Relaxed crystal structures

Mg(NO3)2·2H2O (P21/c), relaxed in r2SCAN+rVV10:
{"group": "P2_1/c", "cell": {"a": 5.609, "b": 5.892, "c": 8.436, "beta": 90.24}, "sites": [["Mg", "2a", 0, 0, 0], ["N", "4e", 0.2524, 0.1501, 0.3], ["H", "4e", 0.2218, 0.6658, 0.1095], ["H", "4e", 0.4174, 0.7226, 0.51], ["O", "4e", 0.0522, 0.1148, 0.2353], ["O", "4e", 0.2466, 0.7525, 0.5111], ["O", "4e", 0.2567, 0.2334, 0.9269], ["O", "4e", 0.4369, 0.0762, 0.244]]}

H2O2 (P41212), relaxed in r2SCAN+rVV10:
{"group": "P4_12_12", "cell": {"a": 3.93, "c": 7.531}, "sites": [["O", "8b", 0.0791, 0.1665, 0.2179], ["H", "8b", -0.0513, 0.2874, 0.124]]}

Mg(O2)2 (I4/mmm), relaxed in r2SCAN+rVV10:
{"group": "I4/mmm", "cell": {"a": 3.679, "c": 7.339}, "sites": [["Mg", "2a", 0, 0, 0], ["O", "8g", 0, 0.5, 0.1608]]}

Mg(O2)2 (Pna21), relaxed in r2SCAN+rVV10:
{"group": "Pna2_1", "cell": {"a": 4.864, "b": 10.636, "c": 4.865}, "sites": [["Mg", "4a", -0.0339, 0.8752, 0], ["O", "4a", 0.0215, 0.0617, 0.8979], ["O", "4a", 1.0316, 0.1554, 0.0764], ["O", "4a", 0.0435, 0.5935, 1.0034], ["O", "4a", 0.8648, 0.6869, 0.0233]]}

MgO2 (I4/mcm), relaxed in r2SCAN+rVV10:
{"group": "I4/mcm", "cell": {"a": 4.37, "c": 5.36}, "sites": [["Mg", "4a", 0, 0, 0.25], ["O", "8h", 0.12, 0.62, 0]]}

Mg3(O2)4 (R-3m), relaxed in r2SCAN+rVV10:
{"group": "R-3m", "cell": {"a": 6.841, "c": 8.742}, "sites": [["Mg", "9d", 0.5, 0, 0.5], ["O", "6c", 0, 0, 0.0856], ["O", "18f", 0.4006, 0, 0]]}

MgO2 (Pnnm), relaxed in r2SCAN+rVV10:
{"group": "Pnnm", "cell": {"a": 3.811, "b": 4.817, "c": 3.105}, "sites": [["Mg", "2a", 0, 0, 0], ["O", "4g", 0.1565, 0.4086, 0]]}
